Relaxed structures from a DFT study of the etch step *CoI + *I → CoI2(g) (the Co is an adatom, and takes I from the terrace) on Co(0001) with 1.2 I per nm² on its terrace

They can include metastable forms and reference structures, such as a clean host or a free molecule. Learned potentials proposed many of the starting structures, and made any amorphous part.

A slab (Co65I2, net moment 117.4 μB), relaxed in r2SCAN+rVV10 with the first 32 atoms held:
67
Lattice="9.8533 0 0 -4.9267 8.5332 0 0 0 22.5" pbc="T T F"
Co 0 1.422 6
Co 2.463 1.422 6
Co 4.927 1.422 6
Co 7.39 1.422 6
Co -1.232 3.555 6
Co 1.232 3.555 6
Co 3.695 3.555 6
Co 6.158 3.555 6
Co -2.463 5.689 6
Co 0 5.689 6
Co 2.463 5.689 6
Co 4.927 5.689 6
Co -3.695 7.822 6
Co -1.232 7.822 6
Co 1.232 7.822 6
Co 3.695 7.822 6
Co 1.232 0.711 8.001
Co 3.695 0.711 8.001
Co 6.158 0.711 8.001
Co 8.622 0.711 8.001
Co 0 2.844 8.001
Co 2.463 2.844 8.001
Co 4.927 2.844 8.001
Co 7.39 2.844 8.001
Co -1.232 4.978 8.001
Co 1.232 4.978 8.001
Co 3.695 4.978 8.001
Co 6.158 4.978 8.001
Co -2.463 7.111 8.001
Co 0 7.111 8.001
Co 2.463 7.111 8.001
Co 4.927 7.111 8.001
Co 3.681 3.547 10.046
Co 6.155 3.562 10.038
Co 4.933 5.71 10.042
Co 3.702 7.828 10.046
Co -0.004 1.436 10.071
Co 2.461 1.428 10.084
Co 4.915 1.417 10.06
Co 7.382 1.422 10.055
Co -1.225 3.56 10.065
Co 1.23 3.55 10.09
Co -2.464 5.699 10.06
Co 0.001 5.704 10.072
Co 2.455 5.692 10.065
Co -3.699 7.825 10.08
Co -1.244 7.823 10.1
Co 1.212 7.829 10.058
Co 1.208 0.699 11.977
Co 3.698 0.747 12.031
Co 6.166 0.736 11.973
Co 8.617 0.712 11.978
Co 2.479 2.85 12.048
Co 4.937 2.846 11.957
Co 7.383 2.851 11.968
Co -1.257 4.975 11.963
Co 1.204 4.995 12.023
Co 3.752 4.956 11.952
Co 6.156 4.969 11.969
Co -2.512 7.093 12.042
Co 4.874 7.093 12.041
Co 2.451 7.166 11.984
Co -0.022 2.844 12.055
Co 0.035 7.102 12.063
Co 2.642 5.735 13.721
I -1.287 7.842 14.252
I 1.229 3.525 14.422

A slab (Co65I2, net moment 117.4 μB), relaxed in r2SCAN+rVV10 with the first 32 atoms held:
67
Lattice="9.8533 0 0 -4.9267 8.5332 0 0 0 22.5" pbc="T T F"
Co 0 1.422 6
Co 2.463 1.422 6
Co 4.927 1.422 6
Co 7.39 1.422 6
Co -1.232 3.555 6
Co 1.232 3.555 6
Co 3.695 3.555 6
Co 6.158 3.555 6
Co -2.463 5.689 6
Co 0 5.689 6
Co 2.463 5.689 6
Co 4.927 5.689 6
Co -3.695 7.822 6
Co -1.232 7.822 6
Co 1.232 7.822 6
Co 3.695 7.822 6
Co 1.232 0.711 8.001
Co 3.695 0.711 8.001
Co 6.158 0.711 8.001
Co 8.622 0.711 8.001
Co 0 2.844 8.001
Co 2.463 2.844 8.001
Co 4.927 2.844 8.001
Co 7.39 2.844 8.001
Co -1.232 4.978 8.001
Co 1.232 4.978 8.001
Co 3.695 4.978 8.001
Co 6.158 4.978 8.001
Co -2.463 7.111 8.001
Co 0 7.111 8.001
Co 2.463 7.111 8.001
Co 4.927 7.111 8.001
Co -0.002 1.424 10.048
Co 1.205 3.58 10.025
Co 3.694 3.564 10.047
Co 6.174 3.566 10.023
Co 2.474 1.401 10.058
Co 4.906 1.404 10.063
Co 7.382 1.429 10.058
Co -1.24 3.569 10.055
Co -2.466 5.714 10.059
Co 0.003 5.707 10.082
Co 2.46 5.679 10.113
Co 4.911 5.681 10.07
Co -3.7 7.82 10.06
Co -1.235 7.836 10.132
Co 1.234 7.819 10.079
Co 3.681 7.819 10.058
Co 2.387 2.838 11.9
Co 4.999 2.855 11.941
Co 1.205 0.721 11.977
Co 6.173 0.721 11.98
Co 8.617 0.703 11.971
Co -0.02 2.841 11.965
Co 7.397 2.846 11.98
Co -1.239 4.975 11.969
Co 1.208 4.962 12.047
Co 6.165 4.977 11.964
Co -2.499 7.109 12.046
Co 0.013 7.124 12.038
Co 2.472 7.118 12.039
Co 4.929 7.117 11.963
Co 3.739 4.95 12.082
Co 3.695 0.83 12.203
Co 3.638 3.097 13.72
I -1.27 7.693 14.297
I 2.449 5.443 14.435

A slab (Co65I2, net moment 117.4 μB), relaxed in r2SCAN+rVV10 with the first 32 atoms held:
67
Lattice="9.8533 0 0 -4.9267 8.5332 0 0 0 22.5" pbc="T T F"
Co 0 1.422 6
Co 2.463 1.422 6
Co 4.927 1.422 6
Co 7.39 1.422 6
Co -1.232 3.555 6
Co 1.232 3.555 6
Co 3.695 3.555 6
Co 6.158 3.555 6
Co -2.463 5.689 6
Co 0 5.689 6
Co 2.463 5.689 6
Co 4.927 5.689 6
Co -3.695 7.822 6
Co -1.232 7.822 6
Co 1.232 7.822 6
Co 3.695 7.822 6
Co 1.232 0.711 8.001
Co 3.695 0.711 8.001
Co 6.158 0.711 8.001
Co 8.622 0.711 8.001
Co 0 2.844 8.001
Co 2.463 2.844 8.001
Co 4.927 2.844 8.001
Co 7.39 2.844 8.001
Co -1.232 4.978 8.001
Co 1.232 4.978 8.001
Co 3.695 4.978 8.001
Co 6.158 4.978 8.001
Co -2.463 7.111 8.001
Co 0 7.111 8.001
Co 2.463 7.111 8.001
Co 4.927 7.111 8.001
Co 2.471 1.414 10.039
Co 1.203 3.57 10.027
Co 6.183 3.561 10.031
Co -3.703 7.819 10.049
Co -0.008 1.432 10.071
Co 4.913 1.403 10.077
Co 7.377 1.421 10.095
Co -1.232 3.56 10.082
Co 3.695 3.57 10.057
Co -2.464 5.694 10.056
Co 0.001 5.704 10.062
Co 2.467 5.686 10.064
Co 4.919 5.683 10.067
Co -1.239 7.838 10.094
Co 1.238 7.83 10.07
Co 3.696 7.83 10.064
Co 2.394 2.844 11.923
Co 5.009 2.861 11.922
Co 1.243 0.695 11.955
Co 8.618 0.695 12.035
Co 0.016 2.853 12.021
Co 7.405 2.858 12.026
Co -1.231 5.01 11.981
Co 1.256 4.977 11.993
Co 6.143 4.984 11.986
Co -2.478 7.11 11.978
Co 0 7.107 11.985
Co 2.47 7.105 11.974
Co 4.923 7.108 11.975
Co 3.678 0.744 12.116
Co 6.138 0.684 12.052
Co 3.697 4.98 12.088
Co 3.699 3.199 13.708
I -1.151 2.144 14.243
I 4.764 0.925 14.556

A slab (Co65I2, net moment 117.4 μB), relaxed in r2SCAN+rVV10 with the first 32 atoms held:
67
Lattice="9.8533 0 0 -4.9267 8.5332 0 0 0 20" pbc="T T F"
Co 0 1.422 6
Co 2.463 1.422 6
Co 4.927 1.422 6
Co 7.39 1.422 6
Co -1.232 3.555 6
Co 1.232 3.555 6
Co 3.695 3.555 6
Co 6.158 3.555 6
Co -2.463 5.689 6
Co 0 5.689 6
Co 2.463 5.689 6
Co 4.927 5.689 6
Co -3.695 7.822 6
Co -1.232 7.822 6
Co 1.232 7.822 6
Co 3.695 7.822 6
Co 1.232 0.711 8.001
Co 3.695 0.711 8.001
Co 6.158 0.711 8.001
Co 8.622 0.711 8.001
Co 0 2.844 8.001
Co 2.463 2.844 8.001
Co 4.927 2.844 8.001
Co 7.39 2.844 8.001
Co -1.232 4.978 8.001
Co 1.232 4.978 8.001
Co 3.695 4.978 8.001
Co 6.158 4.978 8.001
Co -2.463 7.111 8.001
Co 0 7.111 8.001
Co 2.463 7.111 8.001
Co 4.927 7.111 8.001
Co -0.003 1.424 10.048
Co 1.204 3.58 10.025
Co 3.693 3.564 10.047
Co 6.173 3.566 10.023
Co 2.473 1.401 10.058
Co 4.905 1.404 10.063
Co 7.381 1.429 10.058
Co -1.241 3.569 10.055
Co -2.466 5.714 10.059
Co 0.002 5.707 10.081
Co 2.459 5.679 10.112
Co 4.91 5.681 10.07
Co -3.701 7.82 10.06
Co -1.236 7.837 10.132
Co 1.233 7.819 10.079
Co 3.68 7.82 10.058
Co 2.386 2.838 11.901
Co 4.998 2.854 11.941
Co 1.204 0.721 11.977
Co 6.172 0.721 11.98
Co 8.616 0.703 11.971
Co -0.021 2.841 11.965
Co 7.396 2.846 11.98
Co -1.239 4.976 11.969
Co 1.207 4.962 12.047
Co 6.164 4.977 11.965
Co -2.499 7.109 12.047
Co 0.012 7.124 12.038
Co 2.471 7.118 12.04
Co 4.928 7.117 11.962
Co 3.738 4.95 12.081
Co 3.694 0.829 12.202
Co 3.638 3.1 13.72
I -1.27 7.695 14.297
I 2.448 5.448 14.433

A molecule (CoI2, net moment 3 μB), relaxed in r2SCAN+rVV10:
3
CoI2
Co 0.001 0 0
I -0.407 2.344 -0.186
I 0.406 -2.344 0.187

A slab (Co65I2, net moment 117.1 μB), relaxed in r2SCAN+rVV10 with the first 32 atoms held:
67
Lattice="9.8533 0 0 -4.9267 8.5332 0 0 0 20" pbc="T T F"
Co 0 1.422 6
Co 2.463 1.422 6
Co 4.927 1.422 6
Co 7.39 1.422 6
Co -1.232 3.555 6
Co 1.232 3.555 6
Co 3.695 3.555 6
Co 6.158 3.555 6
Co -2.463 5.689 6
Co 0 5.689 6
Co 2.463 5.689 6
Co 4.927 5.689 6
Co -3.695 7.822 6
Co -1.232 7.822 6
Co 1.232 7.822 6
Co 3.695 7.822 6
Co 1.232 0.711 8.001
Co 3.695 0.711 8.001
Co 6.158 0.711 8.001
Co 8.622 0.711 8.001
Co 0 2.844 8.001
Co 2.463 2.844 8.001
Co 4.927 2.844 8.001
Co 7.39 2.844 8.001
Co -1.232 4.978 8.001
Co 1.232 4.978 8.001
Co 3.695 4.978 8.001
Co 6.158 4.978 8.001
Co -2.463 7.111 8.001
Co 0 7.111 8.001
Co 2.463 7.111 8.001
Co 4.927 7.111 8.001
Co 2.437 5.69 10.05
Co 4.943 5.691 10.049
Co -1.236 7.817 10.046
Co 3.69 7.822 10.038
Co 0.001 1.434 10.065
Co 2.458 1.425 10.058
Co 4.922 1.426 10.059
Co 7.38 1.434 10.065
Co -1.237 3.544 10.082
Co 3.69 3.549 10.06
Co 1.225 3.571 10.096
Co 6.155 3.57 10.097
Co -2.471 5.681 10.077
Co -0.002 5.681 10.077
Co -3.698 7.827 10.054
Co 1.225 7.827 10.054
Co 3.691 5.038 11.926
Co 1.223 0.689 11.971
Co 3.692 0.699 11.97
Co 6.159 0.689 11.971
Co 8.618 0.709 11.962
Co -0.014 2.825 12.043
Co 2.461 2.8 12.015
Co 4.922 2.801 12.02
Co 7.397 2.825 12.04
Co -1.236 4.987 11.975
Co -2.465 7.113 11.976
Co -0.006 7.113 11.977
Co 2.465 7.122 11.971
Co 4.917 7.123 11.97
Co 1.239 5.004 12.085
Co 6.144 5.005 12.082
Co 3.683 3.798 13.83
I 1.161 3.562 14.423
I 6.206 3.569 14.422

A slab (Co65I2, net moment 117.3 μB), relaxed in r2SCAN+rVV10 with the first 32 atoms held:
67
Lattice="9.8533 0 0 -4.9267 8.5332 0 0 0 20" pbc="T T F"
Co 0 1.422 6
Co 2.463 1.422 6
Co 4.927 1.422 6
Co 7.39 1.422 6
Co -1.232 3.555 6
Co 1.232 3.555 6
Co 3.695 3.555 6
Co 6.158 3.555 6
Co -2.463 5.689 6
Co 0 5.689 6
Co 2.463 5.689 6
Co 4.927 5.689 6
Co -3.695 7.822 6
Co -1.232 7.822 6
Co 1.232 7.822 6
Co 3.695 7.822 6
Co 1.232 0.711 8.001
Co 3.695 0.711 8.001
Co 6.158 0.711 8.001
Co 8.622 0.711 8.001
Co 0 2.844 8.001
Co 2.463 2.844 8.001
Co 4.927 2.844 8.001
Co 7.39 2.844 8.001
Co -1.232 4.978 8.001
Co 1.232 4.978 8.001
Co 3.695 4.978 8.001
Co 6.158 4.978 8.001
Co -2.463 7.111 8.001
Co 0 7.111 8.001
Co 2.463 7.111 8.001
Co 4.927 7.111 8.001
Co 2.458 1.403 10.022
Co 7.385 1.423 10.045
Co -3.701 7.817 10.047
Co -1.235 7.817 10.047
Co -0.001 1.437 10.07
Co 4.918 1.436 10.07
Co -1.228 3.554 10.097
Co 1.218 3.56 10.074
Co 3.699 3.56 10.073
Co 6.145 3.555 10.097
Co -2.468 5.668 10.077
Co -0.018 5.695 10.069
Co 2.458 5.678 10.067
Co 4.935 5.695 10.068
Co 1.229 7.82 10.051
Co 3.687 7.82 10.051
Co 2.46 2.758 11.931
Co 1.226 0.701 11.97
Co 3.693 0.701 11.971
Co 6.153 0.713 11.966
Co 8.619 0.713 11.966
Co 7.387 2.822 11.97
Co -1.229 4.985 12.042
Co 1.206 5.008 12.016
Co 3.712 5.008 12.014
Co 6.147 4.986 12.043
Co -2.468 7.104 11.967
Co -0.006 7.148 11.972
Co 2.459 7.118 11.989
Co 4.923 7.148 11.972
Co 0.008 2.831 12.093
Co 4.912 2.831 12.094
Co 2.46 4.057 13.772
I -0.056 4.211 14.464
I 4.977 4.217 14.464

A slab (Co65I2, net moment 117 μB), relaxed in r2SCAN+rVV10 with the first 32 atoms held:
67
Lattice="9.8533 0 0 -4.9267 8.5332 0 0 0 20" pbc="T T F"
Co 0 1.422 6
Co 2.463 1.422 6
Co 4.927 1.422 6
Co 7.39 1.422 6
Co -1.232 3.555 6
Co 1.232 3.555 6
Co 3.695 3.555 6
Co 6.158 3.555 6
Co -2.463 5.689 6
Co 0 5.689 6
Co 2.463 5.689 6
Co 4.927 5.689 6
Co -3.695 7.822 6
Co -1.232 7.822 6
Co 1.232 7.822 6
Co 3.695 7.822 6
Co 1.232 0.711 8.001
Co 3.695 0.711 8.001
Co 6.158 0.711 8.001
Co 8.622 0.711 8.001
Co 0 2.844 8.001
Co 2.463 2.844 8.001
Co 4.927 2.844 8.001
Co 7.39 2.844 8.001
Co -1.232 4.978 8.001
Co 1.232 4.978 8.001
Co 3.695 4.978 8.001
Co 6.158 4.978 8.001
Co -2.463 7.111 8.001
Co 0 7.111 8.001
Co 2.463 7.111 8.001
Co 4.927 7.111 8.001
Co 4.928 5.691 10.05
Co 3.693 7.825 10.045
Co -0.002 1.437 10.062
Co 2.46 1.428 10.054
Co 4.928 1.413 10.068
Co 7.376 1.426 10.085
Co -1.235 3.545 10.081
Co 1.223 3.572 10.098
Co 3.69 3.551 10.056
Co 6.163 3.568 10.062
Co -2.464 5.688 10.063
Co 0.002 5.686 10.069
Co 2.441 5.69 10.056
Co -3.701 7.824 10.059
Co -1.238 7.82 10.051
Co 1.228 7.835 10.066
Co 1.221 0.689 11.97
Co 3.671 0.7 11.969
Co 8.636 0.702 11.967
Co -0.017 2.832 12.045
Co 2.456 2.801 12.013
Co 4.942 2.845 11.97
Co 7.384 2.851 12.03
Co -1.245 4.984 11.974
Co 3.697 5.017 11.961
Co 6.145 5.007 12.002
Co -2.466 7.112 11.981
Co -0.003 7.116 11.972
Co 2.461 7.122 11.966
Co 4.915 7.115 11.987
Co 6.155 0.706 12.051
Co 1.233 5.016 12.072
Co 3.764 3.647 13.843
I 5.984 2.204 14.382
I 1.202 3.581 14.419
